Relaxed point defects in AgO (I41/a)

Each is one defect in a periodic cell, named by the atoms that it adds and removes. Nearby atoms may have rearranged, and its site needn't be the most stable one. Unless it was free, the lattice is the bulk crystal's, which may come from another functional.

O in place of one Ag atom (Ag31O33, charge +1, atomic moments summing to 1.8 μB), loosely relaxed in r2SCAN:
64
Lattice="-6.8289 6.8289 0 6.8289 6.8289 0 0 6.8289 -9.225" pbc="T T T"
Ag 0.002 10.163 -9.21
Ag 3.3 13.616 -9.178
Ag -0.015 17.126 -9.219
Ag -3.384 10.159 -9.127
O -4.567 15.385 -9.004
O 1.593 14.866 -8.902
O -1.725 16.009 -8.9
O -1.615 9.013 -8.775
O 0.597 10.234 -7.266
O -0.581 13.748 -7.31
O 0.543 17.073 -7.256
Ag 1.809 8.622 -6.991
Ag -5.159 12.067 -7.028
Ag -1.699 11.962 -6.949
Ag 1.707 12.009 -6.92
Ag 5.207 12.006 -6.888
Ag -1.714 15.412 -6.927
Ag 1.691 15.408 -6.923
O -0.382 6.884 -6.797
Ag -1.622 8.514 -6.791
O -3.904 13.763 -6.66
O -2.815 10.171 -6.62
O 4.004 10.258 -6.561
O 2.853 13.761 -6.551
O 1.752 9.042 -4.981
O -5.026 9.14 -4.973
O -1.733 14.791 -4.975
O -1.797 8.033 -4.798
Ag -3.372 10.305 -4.685
Ag -0.002 13.576 -4.7
Ag -3.42 13.65 -4.665
Ag -0.039 6.873 -4.556
Ag 3.421 10.194 -4.615
Ag 0.039 10.258 -4.62
Ag 3.388 13.647 -4.565
Ag 0.002 17.036 -4.593
O 1.705 5.692 -4.357
O -1.694 11.458 -4.311
O 1.755 12.449 -4.269
O 5.058 11.333 -4.237
O 3.867 6.689 -2.664
O 2.928 10.15 -2.652
O -3.932 10.368 -2.746
O -2.877 6.704 -2.595
Ag 1.672 5.109 -2.385
Ag -1.73 5.023 -2.275
Ag -1.7 8.493 -2.276
Ag 1.684 8.473 -2.328
Ag -5.034 8.624 -2.328
Ag -1.83 11.847 -2.285
Ag 1.742 11.808 -2.297
Ag 4.927 8.467 -2.177
O 0.481 6.739 -2.041
O -0.553 10.286 -1.967
O -0.612 3.339 -1.929
O 0.751 13.635 -1.941
O -0.229 13.78 -1.082
O 1.658 4.506 -0.402
O 4.528 5.1 -0.27
O -1.637 5.576 -0.318
O 1.71 11.319 -0.309
Ag 3.384 3.433 -0.017
Ag -0.03 6.825 -0.036
Ag -3.32 6.856 -0.022

O in place of one Ag atom (Ag31O33, charge +3), loosely relaxed in r2SCAN:
64
Lattice="-6.8289 6.8289 0 6.8289 6.8289 0 0 6.8289 -9.225" pbc="T T T"
Ag -0.018 10.164 -9.18
Ag 3.256 13.589 -9.153
Ag -3.377 10.174 -9.081
O -4.572 15.409 -9.005
O 1.584 14.87 -8.929
O -1.72 16.027 -8.9
O -1.621 9.009 -8.719
O -0.568 13.733 -7.318
O 0.549 17.106 -7.273
O 0.596 10.26 -7.242
Ag 1.81 8.64 -6.977
Ag -1.708 11.959 -6.95
Ag -5.153 12.081 -7.035
Ag 1.715 12.031 -6.922
Ag -1.704 15.398 -6.939
Ag 1.691 15.427 -6.941
Ag 5.22 11.958 -6.841
Ag -1.595 8.497 -6.727
O -3.91 13.766 -6.671
O -0.37 6.813 -6.616
O -2.796 10.16 -6.596
O 3.994 10.229 -6.57
O 2.866 13.781 -6.57
O 1.752 9.042 -4.954
O -5.011 9.129 -4.973
O -1.712 14.762 -4.999
O -1.775 8.039 -4.718
Ag -3.358 10.294 -4.659
Ag 0.01 13.537 -4.728
Ag -3.418 13.658 -4.674
Ag 3.449 10.159 -4.612
Ag 0.048 10.261 -4.58
Ag 3.399 13.642 -4.573
Ag 0.025 17.012 -4.587
Ag -0.034 6.87 -4.48
O 1.702 5.704 -4.358
O -1.692 11.464 -4.281
O 1.792 12.398 -4.338
O 5.083 11.303 -4.24
O -3.915 10.357 -2.708
O -2.905 6.671 -2.59
O 3.838 6.731 -2.647
O 3.05 10.074 -2.618
Ag 1.668 5.103 -2.385
Ag -1.737 5.004 -2.269
Ag 1.704 8.478 -2.306
Ag -4.993 8.605 -2.333
Ag 1.765 11.803 -2.34
Ag -1.84 11.873 -2.261
Ag -1.746 8.49 -2.246
Ag 4.929 8.462 -2.187
O 0.675 13.707 -2.196
O 0.453 6.763 -2.135
O -0.578 10.288 -1.972
O -0.642 3.299 -1.896
O -0.353 13.937 -1.342
O 1.635 4.518 -0.396
O -1.681 5.58 -0.32
O 1.726 11.314 -0.345
O 4.524 5.121 -0.236
Ag -0.056 6.83 -0.074
Ag 3.377 3.455 0
Ag -3.315 6.911 -0.046
Ag 0.001 10.295 -0.01

O in place of one Ag atom (Ag31O33, charge -1), loosely relaxed in r2SCAN:
64
Lattice="-6.8289 6.8289 0 6.8289 6.8289 0 0 6.8289 -9.225" pbc="T T T"
Ag -0.01 10.238 -9.205
Ag -0.014 13.68 -9.188
Ag 3.404 13.668 -9.22
O -1.653 9.071 -8.888
O -5.216 14.801 -8.868
O 1.639 14.827 -8.873
O -1.664 15.921 -8.883
O -0.574 6.892 -7.298
O 0.551 17.037 -7.274
O 0.526 10.168 -7.233
O -0.577 13.726 -7.238
Ag -5.088 11.967 -7.005
Ag -1.717 8.536 -6.905
Ag 1.687 8.516 -6.904
Ag 1.692 11.937 -6.903
Ag -1.736 11.961 -6.935
Ag -1.715 15.387 -6.909
Ag 1.697 15.382 -6.92
Ag 5.152 11.986 -6.848
O -2.877 10.195 -6.593
O 3.98 10.222 -6.569
O -3.944 13.724 -6.607
O 2.835 13.716 -6.595
O -5.082 9.103 -4.961
O 1.787 9.117 -4.965
O -1.859 8.078 -4.948
O -1.736 14.828 -4.947
Ag 3.403 6.844 -4.611
Ag -3.427 10.245 -4.628
Ag -0.043 10.173 -4.634
Ag 3.414 10.245 -4.619
Ag 0.008 13.64 -4.615
Ag 3.417 13.669 -4.64
Ag -0.041 17.017 -4.599
O 0.553 6.55 -4.516
O 1.605 5.755 -4.296
O -1.781 11.395 -4.28
O 5.054 11.361 -4.262
O 1.776 12.486 -4.279
O -2.837 6.775 -2.685
O -3.997 10.321 -2.687
O 2.841 10.277 -2.668
O 3.918 6.766 -2.618
Ag -1.572 8.505 -2.473
Ag 1.648 8.525 -2.368
Ag -1.689 5.134 -2.326
Ag 1.668 5.143 -2.271
Ag -5.105 8.537 -2.308
Ag 5.091 8.542 -2.301
Ag -1.731 11.949 -2.313
Ag 1.711 11.942 -2.318
O -0.551 3.474 -1.951
O -0.547 10.316 -1.983
O 0.561 13.6 -1.971
O 0.532 6.793 -1.881
O -1.653 5.709 -0.367
O 1.649 11.39 -0.361
O 1.648 4.559 -0.282
O 5.161 5.672 -0.35
Ag 6.801 6.831 -0.02
Ag -3.422 6.87 -0.042
Ag -3.426 10.212 -0.032
Ag -0.013 10.248 -0.014
Ag 3.412 10.224 -0.017
